Relaxed point defects in Y3InO6 (R-3)

Each is one defect in a periodic cell, named by the atoms that it adds and removes. Nearby atoms may have rearranged, and its site needn't be the most stable one. Unless it was free, the lattice is the bulk crystal's, which may come from another functional.

One O vacancy (In6O35Y18, charge +1, atomic moments summing to 0.5 μB), loosely relaxed in r2SCAN:
59
Lattice="4.7601 -8.2447 0 -4.7601 -8.2447 0 0 0 -11.0646" pbc="T T T"
O -1.133 -12.544 -10.316
O 1.898 -11.235 -10.27
O -0.76 -9.238 -10.302
O 3.112 -8.011 -9.706
Y 0.878 -7.703 -9.662
O -3.725 -6.933 -9.714
Y -2.328 -5.172 -9.658
Y 1.452 -3.627 -9.658
O 0.626 -1.544 -9.678
In 0.003 -10.991 -9.207
Y -0.873 -14.266 -8.929
Y 3.303 -10.103 -8.78
Y -2.408 -8.577 -8.795
O -1.008 -6.807 -8.759
O -0.616 -3.952 -8.753
O 1.696 -5.732 -8.712
O -1.902 -10.777 -8.16
O 0.707 -12.829 -8.109
O 1.148 -9.455 -8.136
In 0.017 -5.492 -7.372
O 3.608 -9.788 -6.605
O -2.825 -8.474 -6.617
Y -2.328 -10.665 -5.996
Y 1.467 -9.119 -5.975
O 0.632 -7.034 -5.977
O -1.619 -5.254 -5.987
O 1.023 -4.172 -5.968
Y 0.966 -13.132 -5.945
In -4.745 -8.243 -5.554
O -1.008 -12.387 -5.135
O 1.663 -11.218 -5.063
O -0.619 -9.474 -5.083
Y -1.456 -7.367 -5.096
Y -0.858 -3.282 -5.074
Y 2.256 -5.792 -4.992
O 2.864 -7.954 -4.476
O -3.632 -6.664 -4.499
O 0.77 -1.739 -4.466
In -0.008 -11.002 -3.697
O -1.158 -7.038 -2.928
O 1.875 -5.704 -2.894
O -0.769 -3.736 -2.912
O 0.619 -12.541 -2.329
O -1.661 -10.774 -2.342
O 1.022 -9.682 -2.316
Y 2.41 -7.92 -2.265
Y -3.309 -6.385 -2.29
Y 0.876 -2.203 -2.292
In -0.026 -5.496 -1.814
O -0.637 -14.941 -1.371
Y -1.469 -12.847 -1.416
Y 2.331 -11.33 -1.4
O 3.724 -9.564 -1.39
Y -0.886 -8.802 -1.411
O -3.114 -8.484 -1.398
O 0.759 -7.262 -0.766
O -1.928 -5.28 -0.763
O 1.142 -3.953 -0.755
In 0.011 -0.026 -0.018

One Y vacancy (In6O36Y17, charge -3), loosely relaxed in r2SCAN:
59
Lattice="4.7601 -8.2447 0 -4.7601 -8.2447 0 0 0 -11.0646" pbc="T T T"
In 4.729 -8.206 -11.014
O -1.144 -12.173 -10.501
O 1.9 -11.234 -10.356
O -0.748 -9.157 -10.256
O 2.93 -8.346 -10.019
O -3.538 -7.011 -9.882
O 0.627 -1.581 -9.669
Y 0.952 -7.625 -9.64
Y -2.422 -5.183 -9.628
Y 1.548 -3.686 -9.641
In 0.01 -10.992 -9.202
Y 3.261 -10.151 -8.813
Y -2.424 -8.562 -8.792
O 1.545 -5.702 -8.816
O -0.645 -3.955 -8.777
O -1.078 -6.808 -8.662
O 1.029 -12.488 -8.062
O -1.895 -10.752 -8.098
O 1.133 -9.401 -8.118
In 0.002 -5.482 -7.396
O 3.609 -9.796 -6.6
O -2.846 -8.47 -6.576
O -0.744 -14.743 -6.384
Y 0.823 -13.222 -6.071
Y -2.347 -10.655 -5.97
Y 1.469 -9.129 -5.976
O 0.629 -7.034 -5.972
O -1.651 -5.274 -5.966
O 1.015 -4.172 -5.984
In 4.752 -8.239 -5.505
O -1.029 -12.278 -5.077
O 1.646 -11.219 -5.053
O -0.618 -9.441 -5.07
Y -1.465 -7.35 -5.085
Y 2.362 -5.847 -5.119
Y -0.905 -3.307 -5.111
O 0.75 -1.766 -4.46
O 2.807 -8.083 -4.391
O -3.556 -6.734 -4.386
In 0.014 -10.99 -3.697
O -0.766 -3.757 -2.958
O -1.13 -7.067 -2.907
O 1.9 -5.725 -2.933
O -1.658 -10.757 -2.366
O 0.64 -12.539 -2.327
O 0.998 -9.687 -2.265
Y 0.875 -2.206 -2.29
Y 2.401 -7.912 -2.225
Y -3.287 -6.399 -2.238
In -0.001 -5.497 -1.847
O 3.763 -9.57 -1.482
O -0.626 -14.939 -1.42
Y -1.446 -12.835 -1.406
Y 2.353 -11.324 -1.404
O -3.123 -8.512 -1.407
Y -0.896 -8.815 -1.344
O 0.72 -7.238 -0.779
O -1.893 -5.251 -0.789
O 1.126 -3.961 -0.792

One Y vacancy (In6O36Y17, charge -2, atomic moments summing to 0.9 μB), loosely relaxed in r2SCAN:
59
Lattice="4.7601 -8.2447 0 -4.7601 -8.2447 0 0 0 -11.0646" pbc="T T T"
In -0.023 -16.425 -11.011
O -1.148 -12.225 -10.469
O 1.923 -11.221 -10.343
O -0.757 -9.192 -10.266
O 2.96 -8.286 -9.947
O -3.527 -7.011 -9.841
Y 0.921 -7.709 -9.676
Y 1.554 -3.605 -9.682
O 0.627 -1.561 -9.663
Y -2.417 -5.183 -9.65
In 0.016 -11.015 -9.191
Y 3.27 -10.153 -8.81
Y -2.415 -8.562 -8.779
O 1.526 -5.701 -8.822
O -0.582 -3.992 -8.791
O -1.015 -6.795 -8.703
O 1.062 -12.492 -8.062
O -1.897 -10.754 -8.104
O 1.132 -9.418 -8.125
In -0.034 -5.486 -7.344
O 3.609 -9.808 -6.61
O -2.841 -8.467 -6.582
O -0.759 -14.741 -6.42
Y 0.822 -13.217 -6.066
Y -2.347 -10.655 -5.964
Y 1.469 -9.137 -5.978
O 0.624 -7.035 -5.985
O -1.658 -5.277 -5.954
O 1.012 -4.181 -5.993
In 4.748 -8.243 -5.524
O -1.036 -12.283 -5.077
O 1.644 -11.224 -5.053
O -0.618 -9.444 -5.071
Y -1.472 -7.363 -5.072
Y 2.362 -5.846 -5.101
Y -0.908 -3.3 -5.092
O 0.746 -1.763 -4.465
O 2.811 -8.075 -4.41
O -3.58 -6.728 -4.41
In 0.008 -10.993 -3.695
O -1.14 -7.059 -2.908
O 1.894 -5.726 -2.925
O -0.767 -3.746 -2.944
O -1.665 -10.755 -2.359
O 0.634 -12.536 -2.323
O 1 -9.684 -2.275
Y -3.296 -6.39 -2.255
Y 0.868 -2.191 -2.289
Y 2.404 -7.916 -2.239
In -0.006 -5.495 -1.845
O -0.629 -14.936 -1.417
Y -1.451 -12.838 -1.416
Y 2.349 -11.318 -1.409
O 3.756 -9.559 -1.445
Y -0.904 -8.814 -1.365
O -3.127 -8.498 -1.396
O 0.72 -7.248 -0.779
O -1.9 -5.251 -0.791
O 1.127 -3.952 -0.79

One In vacancy (In5O36Y18, charge -3), loosely relaxed in r2SCAN:
59
Lattice="4.7601 -8.2447 0 -4.7601 -8.2447 0 0 0 -11.0646" pbc="T T T"
O -1.137 -12.529 -10.314
O 1.903 -11.208 -10.314
O -0.764 -9.238 -10.312
O 3.111 -8.017 -9.694
Y 0.888 -7.7 -9.667
O -3.741 -6.931 -9.683
Y -2.356 -5.161 -9.663
Y 1.468 -3.623 -9.663
O 0.627 -1.539 -9.688
In 0.001 -10.991 -9.221
O -1.016 -6.793 -8.856
O -0.615 -3.966 -8.854
Y -0.886 -14.277 -8.762
Y 3.288 -10.119 -8.764
Y -2.4 -8.579 -8.766
O 1.634 -5.728 -8.847
O 0.797 -12.731 -8.181
O -1.906 -10.81 -8.18
O 1.11 -9.431 -8.18
In 0 -5.494 -7.423
O -0.897 -14.461 -6.675
O 3.451 -10.037 -6.676
O -2.55 -8.482 -6.675
O 0.601 -7.05 -6.098
O -1.649 -5.236 -6.1
O 1.046 -4.198 -6.093
Y 0.835 -13.222 -5.938
Y -2.35 -10.602 -5.935
Y 1.514 -9.154 -5.935
Y -1.513 -7.333 -5.133
Y 2.352 -5.885 -5.134
Y -0.835 -3.264 -5.13
O -1.045 -12.288 -4.973
O 1.649 -11.251 -4.966
O -0.6 -9.436 -4.968
O 2.549 -8.005 -4.391
O -3.449 -6.449 -4.39
O 0.899 -2.027 -4.391
In 0.001 -10.992 -3.643
O -1.11 -7.056 -2.887
O 1.906 -5.677 -2.888
O -0.796 -3.756 -2.887
Y 2.4 -7.908 -2.3
Y -3.288 -6.366 -2.301
Y 0.886 -2.211 -2.303
O 0.615 -12.52 -2.212
O -1.634 -10.759 -2.219
O 1.017 -9.694 -2.21
In 0 -5.495 -1.845
O -0.627 -14.948 -1.38
Y -1.467 -12.864 -1.403
Y 2.358 -11.325 -1.404
O 3.742 -9.555 -1.385
Y -0.887 -8.786 -1.399
O -3.11 -8.468 -1.375
O 0.765 -7.248 -0.755
O -1.901 -5.278 -0.753
O 1.138 -3.958 -0.752
In -4.759 -8.243 -0.001

One interstitial O atom (In6O37Y18, charge -2), loosely relaxed in r2SCAN:
61
Lattice="4.7601 -8.2447 0 -4.7601 -8.2447 0 0 0 -11.0646" pbc="T T T"
O -1.118 -12.552 -10.289
O 1.914 -11.182 -10.286
O -0.793 -9.245 -10.287
O 2.995 -8.034 -9.981
O -3.693 -6.822 -9.978
O 0.702 -1.636 -9.984
Y 0.829 -7.722 -9.665
Y -2.341 -5.101 -9.661
Y 1.515 -3.666 -9.661
In 0.001 -10.992 -9.199
Y -0.811 -14.518 -8.713
Y 3.461 -9.938 -8.717
Y -2.644 -8.522 -8.718
O -1.091 -6.794 -8.742
O 1.672 -5.797 -8.739
O -0.573 -3.903 -8.743
O 0.763 -12.793 -8.127
O -1.941 -10.748 -8.127
O 1.184 -9.434 -8.127
O 0 -0.002 -7.962
In 0.003 -5.496 -7.391
O -0.844 -14.525 -6.483
O 3.484 -9.962 -6.483
O -2.634 -8.493 -6.483
O 0.631 -7.041 -5.994
O -1.651 -5.265 -5.999
O 1.028 -4.18 -5.991
Y 0.859 -13.167 -5.935
Y -2.309 -10.648 -5.931
Y 1.457 -9.163 -5.933
In -4.759 -8.244 -5.758
Y -1.43 -7.345 -5.068
Y 2.322 -5.811 -5.067
Y -0.882 -3.332 -5.063
O -1.044 -12.269 -4.973
O 1.635 -11.264 -4.963
O -0.578 -9.445 -4.97
O 2.849 -8.025 -4.481
O -3.612 -6.698 -4.48
O 0.771 -1.764 -4.481
In 0.003 -10.992 -3.615
O -1.139 -7.019 -2.9
O 1.89 -5.722 -2.899
O -0.749 -3.747 -2.897
O -1.65 -10.781 -2.255
Y 2.399 -7.91 -2.309
Y -3.289 -6.367 -2.307
Y 0.892 -2.211 -2.31
O 0.644 -12.526 -2.248
O 1.008 -9.671 -2.243
In 0.001 -5.496 -1.814
O -0.627 -14.953 -1.507
O 3.744 -9.555 -1.511
O -3.112 -8.469 -1.5
Y -1.446 -12.88 -1.367
Y 2.36 -11.301 -1.367
Y -0.908 -8.796 -1.363
O 0.712 -7.259 -0.769
O -1.881 -5.228 -0.767
O 1.176 -4.001 -0.767
In 0 0 -0.109

One interstitial O atom (In6O37Y18, charge -1, atomic moments summing to 0.8 μB), loosely relaxed in r2SCAN:
61
Lattice="4.7601 -8.2447 0 -4.7601 -8.2447 0 0 0 -11.0646" pbc="T T T"
O -1.123 -12.55 -10.285
O 1.912 -11.191 -10.283
O -0.788 -9.241 -10.283
O 3.016 -8.028 -9.95
O -3.703 -6.851 -9.932
O 0.684 -1.617 -9.945
Y 0.838 -7.715 -9.663
Y -2.34 -5.114 -9.657
Y 1.505 -3.661 -9.66
In 0 -10.992 -9.201
Y -0.843 -14.431 -8.743
Y 3.399 -10.006 -8.75
Y -2.551 -8.543 -8.747
O -1.075 -6.798 -8.733
O 1.668 -5.779 -8.731
O -0.587 -3.915 -8.736
O 0.753 -12.794 -8.128
O -1.936 -10.741 -8.125
O 1.189 -9.441 -8.127
O -0.002 -0.006 -8.101
In 0.004 -5.496 -7.374
O -0.798 -14.641 -6.505
O 3.564 -9.857 -6.509
O -2.752 -8.478 -6.505
O 0.63 -7.04 -5.985
O -1.649 -5.264 -5.989
O 1.026 -4.181 -5.979
Y 0.877 -13.175 -5.943
Y -2.326 -10.658 -5.937
Y 1.457 -9.141 -5.94
In -4.753 -8.243 -5.564
Y -1.439 -7.35 -5.067
Y 2.33 -5.817 -5.066
Y -0.88 -3.318 -5.062
O -1.03 -12.288 -5.021
O 1.645 -11.238 -5.015
O -0.6 -9.448 -5.018
O 2.841 -8.021 -4.452
O -3.602 -6.687 -4.452
O 0.773 -1.775 -4.451
In 0.004 -10.991 -3.644
O -1.134 -7.025 -2.908
O 1.894 -5.715 -2.905
O -0.757 -3.751 -2.905
O 0.644 -12.524 -2.272
O -1.648 -10.783 -2.279
O 1.006 -9.674 -2.263
Y 2.389 -7.907 -2.285
Y -3.279 -6.362 -2.285
Y 0.892 -2.221 -2.285
In 0.001 -5.497 -1.821
O -0.623 -14.946 -1.492
O 3.737 -9.557 -1.495
O -3.108 -8.474 -1.484
Y -1.444 -12.872 -1.38
Y 2.354 -11.304 -1.38
Y -0.904 -8.801 -1.377
O 0.714 -7.258 -0.76
O -1.884 -5.234 -0.757
O 1.172 -3.997 -0.759
In 0.001 0 -0.113

One interstitial Y atom (In6O36Y19, charge +3), loosely relaxed in r2SCAN:
61
Lattice="4.7601 -8.2447 0 -4.7601 -8.2447 0 0 0 -11.0646" pbc="T T T"
In -4.759 -8.244 -11.037
O -1.207 -12.418 -10.392
O 1.842 -11.326 -10.393
O -0.624 -9.238 -10.392
Y 0.962 -7.636 -9.704
Y -2.332 -5.259 -9.699
Y 1.371 -3.594 -9.702
O 3.191 -7.982 -9.488
O -3.746 -7.013 -9.483
O 0.558 -1.491 -9.485
In 0.004 -10.995 -9.299
Y -0.962 -13.976 -8.929
Y 3.066 -10.335 -8.934
Y -2.098 -8.667 -8.938
O -0.941 -6.842 -8.807
O 1.641 -5.639 -8.796
O -0.694 -4.003 -8.794
O 0.768 -12.718 -8.193
O -1.877 -10.794 -8.195
O 1.113 -9.468 -8.19
Y -4.752 -8.238 -7.782
In 0.001 -5.497 -7.384
O -0.727 -14.787 -6.655
O 3.65 -9.722 -6.658
O -2.911 -8.469 -6.665
Y 0.9 -13.166 -6.003
Y -2.329 -10.686 -6.001
Y 1.431 -9.126 -5.999
O 0.639 -7.037 -6.024
O -1.656 -5.28 -6.029
O 1.017 -4.173 -6.02
O -1.017 -12.323 -5.133
O 1.667 -11.212 -5.123
O -0.64 -9.446 -5.129
Y -1.424 -7.344 -5.09
Y 2.313 -5.803 -5.088
Y -0.884 -3.341 -5.085
In 4.755 -8.246 -4.948
O 2.794 -8.015 -4.411
O -3.581 -6.664 -4.409
O 0.787 -1.81 -4.413
In 0.002 -10.993 -3.738
O -1.139 -7.044 -2.935
O 1.913 -5.709 -2.933
O -0.768 -3.736 -2.934
O 0.62 -12.554 -2.367
O -1.66 -10.746 -2.372
O 1.044 -9.678 -2.363
Y 2.392 -7.897 -2.22
Y -3.272 -6.368 -2.22
Y 0.884 -2.224 -2.225
In 0.002 -5.496 -1.867
Y -1.468 -12.826 -1.488
Y 2.327 -11.349 -1.489
Y -0.849 -8.804 -1.485
O -0.619 -14.926 -1.287
O 3.721 -9.562 -1.295
O -3.09 -8.488 -1.279
O 0.795 -7.236 -0.775
O -1.902 -5.309 -0.775
O 1.114 -3.939 -0.775

One interstitial Y atom (In6O36Y19, charge +2, atomic moments summing to 0.7 μB), loosely relaxed in r2SCAN:
61
Lattice="4.7601 -8.2447 0 -4.7601 -8.2447 0 0 0 -11.0646" pbc="T T T"
In -4.759 -8.244 -10.947
O -1.208 -12.411 -10.421
O 1.838 -11.328 -10.419
O -0.62 -9.236 -10.421
Y 0.966 -7.648 -9.706
Y -2.348 -5.254 -9.706
Y 1.383 -3.584 -9.707
O 3.204 -7.99 -9.394
O -3.762 -7.023 -9.378
O 0.56 -1.475 -9.39
In 0.002 -10.994 -9.335
Y -0.956 -14.001 -8.938
Y 3.085 -10.311 -8.936
Y -2.125 -8.667 -8.94
O -0.941 -6.833 -8.871
O 1.629 -5.64 -8.859
O -0.688 -4.013 -8.862
O 0.79 -12.693 -8.23
O -1.866 -10.827 -8.229
O 1.077 -9.46 -8.229
Y -4.756 -8.247 -7.478
In 0.001 -5.497 -7.441
O -0.798 -14.628 -6.756
O 3.551 -9.871 -6.757
O -2.742 -8.479 -6.758
O 0.625 -7.046 -6.088
O -1.655 -5.263 -6.094
O 1.033 -4.184 -6.08
Y 0.88 -13.136 -6.044
Y -2.299 -10.676 -6.047
Y 1.425 -9.158 -6.047
Y -1.437 -7.346 -5.16
Y 2.325 -5.819 -5.16
Y -0.881 -3.328 -5.16
O -1.026 -12.309 -5.116
O 1.66 -11.222 -5.102
O -0.625 -9.446 -5.111
O 2.714 -8.026 -4.506
O -3.544 -6.582 -4.505
O 0.834 -1.881 -4.505
In -4.759 -8.244 -4.222
In 0.002 -10.993 -3.733
O -1.159 -7.043 -2.962
O 1.925 -5.727 -2.962
O -0.757 -3.716 -2.961
O 0.609 -12.563 -2.355
O -1.664 -10.734 -2.362
O 1.059 -9.682 -2.349
Y 2.398 -7.897 -2.219
Y -3.276 -6.371 -2.218
Y 0.884 -2.217 -2.217
In 0.003 -5.497 -1.903
Y -1.48 -12.83 -1.491
Y 2.335 -11.36 -1.491
Y -0.85 -8.794 -1.492
O -0.63 -14.91 -1.19
O 3.711 -9.581 -1.197
O -3.07 -8.485 -1.178
O 0.805 -7.232 -0.795
O -1.901 -5.323 -0.795
O 1.103 -3.934 -0.795

One interstitial In atom (In7O36Y18, charge +3), loosely relaxed in r2SCAN:
61
Lattice="4.7601 -8.2447 0 -4.7601 -8.2447 0 0 0 -11.0646" pbc="T T T"
In -4.758 -8.243 -11.026
O -1.205 -12.428 -10.382
O 1.85 -11.32 -10.38
O -0.633 -9.235 -10.381
Y 0.959 -7.642 -9.695
Y -2.335 -5.255 -9.691
Y 1.379 -3.593 -9.694
O 3.214 -7.989 -9.443
O -3.765 -7.029 -9.434
O 0.558 -1.466 -9.439
In 0.004 -10.996 -9.3
Y -0.963 -13.983 -8.886
Y 3.074 -10.327 -8.89
Y -2.101 -8.666 -8.894
O -0.941 -6.837 -8.802
O 1.636 -5.641 -8.792
O -0.69 -4.005 -8.79
O 0.776 -12.716 -8.187
O -1.877 -10.804 -8.187
O 1.105 -9.463 -8.184
In -4.752 -8.24 -7.832
In 0.001 -5.498 -7.377
O -0.7 -14.83 -6.696
O 3.675 -9.676 -6.698
O -2.962 -8.472 -6.702
Y 0.912 -13.172 -6.004
Y -2.342 -10.694 -6.003
Y 1.433 -9.111 -6.001
O 0.633 -7.034 -6.012
O -1.651 -5.277 -6.018
O 1.015 -4.181 -6.008
O -1.012 -12.335 -5.15
O 1.673 -11.199 -5.141
O -0.653 -9.445 -5.146
In 4.757 -8.246 -5.05
Y -1.436 -7.346 -5.083
Y 2.319 -5.814 -5.082
Y -0.88 -3.331 -5.077
O 2.808 -8.013 -4.422
O -3.586 -6.674 -4.422
O 0.778 -1.803 -4.425
In 0.002 -10.993 -3.747
O -1.14 -7.043 -2.933
O 1.912 -5.711 -2.932
O -0.768 -3.737 -2.932
O 0.618 -12.552 -2.371
O -1.659 -10.744 -2.377
O 1.044 -9.68 -2.366
Y 2.404 -7.903 -2.231
Y -3.283 -6.373 -2.232
Y 0.883 -2.211 -2.236
In 0.002 -5.497 -1.857
Y -1.469 -12.825 -1.479
Y 2.326 -11.351 -1.479
Y -0.849 -8.803 -1.475
O -0.619 -14.927 -1.279
O 3.722 -9.562 -1.283
O -3.092 -8.487 -1.272
O 0.804 -7.24 -0.769
O -1.91 -5.315 -0.769
O 1.113 -3.929 -0.769

One interstitial In atom (In7O36Y18, charge +1), loosely relaxed in r2SCAN:
61
Lattice="4.7601 -8.2447 0 -4.7601 -8.2447 0 0 0 -11.0646" pbc="T T T"
In -4.758 -8.243 -10.967
O -1.19 -12.433 -10.406
O 1.849 -11.304 -10.402
O -0.636 -9.247 -10.414
Y 0.96 -7.654 -9.702
Y -2.347 -5.241 -9.695
Y 1.393 -3.591 -9.696
O 3.2 -7.997 -9.447
O -3.767 -7.021 -9.41
O 0.572 -1.471 -9.424
In 0.006 -10.997 -9.319
Y -0.962 -14.013 -8.88
Y 3.095 -10.306 -8.877
Y -2.119 -8.663 -8.895
O -0.94 -6.813 -8.9
O 1.612 -5.653 -8.879
O -0.669 -4.02 -8.88
O 0.825 -12.679 -8.215
O -1.867 -10.87 -8.218
O 1.045 -9.434 -8.216
In -4.727 -8.239 -7.567
In -0.001 -5.498 -7.437
O -0.941 -14.366 -6.756
O 3.389 -10.123 -6.754
O -2.438 -8.491 -6.773
O 0.648 -7.043 -6.07
O -1.669 -5.288 -6.078
O 1.016 -4.16 -6.066
Y 0.847 -13.142 -6.022
Y -2.287 -10.649 -6.026
Y 1.438 -9.183 -6.024
Y -1.402 -7.347 -5.136
Y 2.299 -5.782 -5.134
Y -0.904 -3.364 -5.135
O -1.047 -12.271 -5.039
O 1.634 -11.259 -5.022
O -0.588 -9.447 -5.028
In 4.749 -8.246 -4.998
O 2.767 -8.025 -4.415
O -3.58 -6.635 -4.414
O 0.804 -1.829 -4.415
In 0 -10.994 -3.674
O -1.142 -7.039 -2.927
O 1.911 -5.71 -2.924
O -0.764 -3.734 -2.924
O 0.612 -12.557 -2.296
O -1.662 -10.74 -2.303
O 1.054 -9.68 -2.295
Y 2.401 -7.894 -2.229
Y -3.277 -6.374 -2.23
Y 0.882 -2.216 -2.229
In 0.001 -5.495 -1.866
Y -1.478 -12.839 -1.466
Y 2.341 -11.351 -1.466
Y -0.857 -8.79 -1.473
O -0.618 -14.945 -1.276
O 3.738 -9.552 -1.284
O -3.104 -8.476 -1.26
O 0.805 -7.236 -0.785
O -1.909 -5.321 -0.781
O 1.107 -3.929 -0.779

One interstitial In atom (In7O36Y18, charge +2, atomic moments summing to 0.8 μB), loosely relaxed in r2SCAN:
61
Lattice="4.7601 -8.2447 0 -4.7601 -8.2447 0 0 0 -11.0646" pbc="T T T"
In -4.757 -8.243 -10.983
O -1.201 -12.426 -10.398
O 1.845 -11.317 -10.398
O -0.635 -9.24 -10.399
Y 0.955 -7.648 -9.698
Y -2.341 -5.249 -9.692
Y 1.386 -3.593 -9.694
O 3.211 -7.995 -9.424
O -3.77 -7.027 -9.409
O 0.562 -1.465 -9.417
In 0.003 -10.996 -9.314
Y -0.959 -14.003 -8.897
Y 3.088 -10.316 -8.901
Y -2.122 -8.659 -8.903
O -0.941 -6.826 -8.847
O 1.625 -5.647 -8.838
O -0.681 -4.014 -8.839
O 0.797 -12.698 -8.204
O -1.873 -10.83 -8.204
O 1.079 -9.451 -8.203
In -4.751 -8.243 -7.643
In 0.001 -5.496 -7.412
O -0.827 -14.604 -6.741
O 3.539 -9.903 -6.745
O -2.704 -8.475 -6.745
Y 0.886 -13.156 -6.017
Y -2.314 -10.678 -6.014
Y 1.433 -9.144 -6.013
O 0.637 -7.038 -6.045
O -1.655 -5.276 -6.05
O 1.019 -4.174 -6.04
O -1.023 -12.309 -5.102
O 1.657 -11.224 -5.092
O -0.625 -9.447 -5.097
Y -1.421 -7.344 -5.113
Y 2.313 -5.803 -5.111
Y -0.886 -3.339 -5.11
In 4.759 -8.243 -4.97
O 2.774 -8.019 -4.416
O -3.572 -6.636 -4.414
O 0.802 -1.829 -4.417
In 0.002 -10.993 -3.717
O -1.141 -7.044 -2.933
O 1.912 -5.711 -2.932
O -0.768 -3.735 -2.933
O 0.616 -12.553 -2.337
O -1.659 -10.744 -2.343
O 1.046 -9.68 -2.336
Y 2.402 -7.901 -2.226
Y -3.28 -6.374 -2.225
Y 0.882 -2.214 -2.231
In 0.001 -5.496 -1.864
Y -1.471 -12.834 -1.474
Y 2.334 -11.347 -1.474
Y -0.854 -8.798 -1.472
O -0.619 -14.938 -1.273
O 3.732 -9.556 -1.277
O -3.101 -8.482 -1.266
O 0.805 -7.238 -0.778
O -1.91 -5.317 -0.777
O 1.111 -3.929 -0.777

O in place of one Y atom (In6O37Y17, charge +1, atomic moments summing to 1.7 μB), loosely relaxed in r2SCAN:
60
Lattice="4.7601 -8.2447 0 -4.7601 -8.2447 0 0 0 -11.0646" pbc="T T T"
In 4.707 -8.176 -11.041
O -1.129 -12.245 -10.456
O 2.028 -11.221 -10.303
O -0.706 -9.214 -10.276
O 3.034 -8.238 -9.839
O -3.589 -6.915 -9.759
Y 0.939 -7.796 -9.7
Y -2.238 -5.121 -9.697
Y 1.602 -3.554 -9.679
O 0.717 -1.51 -9.675
In 0.072 -11.065 -9.231
Y 3.365 -10.132 -8.775
Y -2.325 -8.6 -8.753
O -0.433 -4.009 -8.774
O -0.894 -6.794 -8.743
O 1.938 -5.802 -8.562
O 3.299 -6.114 -8.321
O 1.04 -12.704 -8.149
O -1.832 -10.747 -8.1
O 1.182 -9.497 -8.129
In -0.076 -5.484 -7.293
O 3.568 -6.309 -7.021
O 3.638 -9.77 -6.575
O -2.887 -8.474 -6.602
Y 0.907 -13.126 -6.031
Y -2.336 -10.684 -5.974
Y 1.454 -9.127 -5.996
O 0.588 -7.037 -5.971
O 0.981 -4.176 -5.971
O -1.667 -5.266 -5.911
In 0.034 -0.118 -5.439
O -1.031 -12.374 -5.128
O 1.636 -11.224 -5.095
O -0.632 -9.47 -5.103
Y -1.488 -7.388 -5.082
Y 2.217 -5.777 -4.988
Y -0.898 -3.301 -5.025
O -3.744 -6.68 -4.572
O 2.888 -7.924 -4.531
O 0.787 -1.805 -4.402
In -0.019 -10.995 -3.703
O -1.205 -7.059 -2.942
O 1.841 -5.711 -2.89
O -0.775 -3.732 -2.89
O 0.632 -12.531 -2.363
O -1.666 -10.747 -2.351
O 1.018 -9.66 -2.343
Y 2.404 -7.901 -2.28
Y -3.334 -6.371 -2.313
Y 0.879 -2.204 -2.217
In -0.034 -5.502 -1.815
O -0.631 -14.931 -1.434
Y -1.448 -12.832 -1.399
Y 2.325 -11.304 -1.417
O 3.734 -9.533 -1.442
Y -0.893 -8.804 -1.391
O -3.116 -8.443 -1.303
O 0.744 -7.26 -0.775
O -1.941 -5.289 -0.805
O 1.121 -3.969 -0.736

O in place of one Y atom (In6O37Y17, charge -1), loosely relaxed in r2SCAN:
60
Lattice="4.7601 -8.2447 0 -4.7601 -8.2447 0 0 0 -11.0646" pbc="T T T"
In 0.003 -16.424 -11.01
O -1.134 -12.254 -10.451
O 1.966 -11.258 -10.344
O -0.691 -9.211 -10.288
O 3.004 -8.359 -9.948
O -3.461 -7.034 -9.854
Y 0.983 -7.766 -9.684
Y -2.349 -5.213 -9.685
Y 1.587 -3.617 -9.651
O 0.698 -1.595 -9.683
In 0.054 -11.057 -9.207
Y 3.313 -10.195 -8.816
Y -2.35 -8.566 -8.807
O -0.476 -4.048 -8.803
O -0.881 -6.809 -8.713
O 1.904 -5.869 -8.451
O 1.134 -12.524 -8.077
O -1.857 -10.754 -8.104
O 1.158 -9.449 -8.128
O 3.359 -5.83 -8.096
In -0.04 -5.49 -7.306
O 3.664 -6.463 -6.77
O 3.618 -9.796 -6.602
O -2.891 -8.455 -6.616
Y 0.855 -13.127 -6.075
Y -2.354 -10.653 -5.984
Y 1.457 -9.102 -6.001
O 0.984 -4.161 -5.966
O 0.576 -7.021 -5.91
O -1.677 -5.259 -5.931
In -0.009 -0.056 -5.536
O -1.045 -12.312 -5.104
O 1.626 -11.205 -5.089
O -0.64 -9.448 -5.106
Y -1.51 -7.366 -5.091
Y -0.913 -3.287 -5.062
Y 2.255 -5.779 -5.018
O 2.879 -7.959 -4.488
O -3.731 -6.684 -4.546
O 0.762 -1.766 -4.447
In -0.012 -10.981 -3.708
O -1.19 -7.043 -2.949
O 1.87 -5.714 -2.891
O -0.766 -3.741 -2.932
O 0.629 -12.527 -2.359
O -1.657 -10.749 -2.352
O 1.008 -9.658 -2.329
Y 2.424 -7.91 -2.25
Y -3.329 -6.381 -2.301
Y 0.873 -2.199 -2.26
In -0.027 -5.494 -1.826
O 3.754 -9.55 -1.47
O -0.626 -14.93 -1.421
Y -1.444 -12.829 -1.391
Y 2.341 -11.311 -1.419
Y -0.902 -8.793 -1.382
O -3.125 -8.482 -1.423
O 0.74 -7.244 -0.78
O -1.931 -5.267 -0.832
O 1.131 -3.971 -0.752
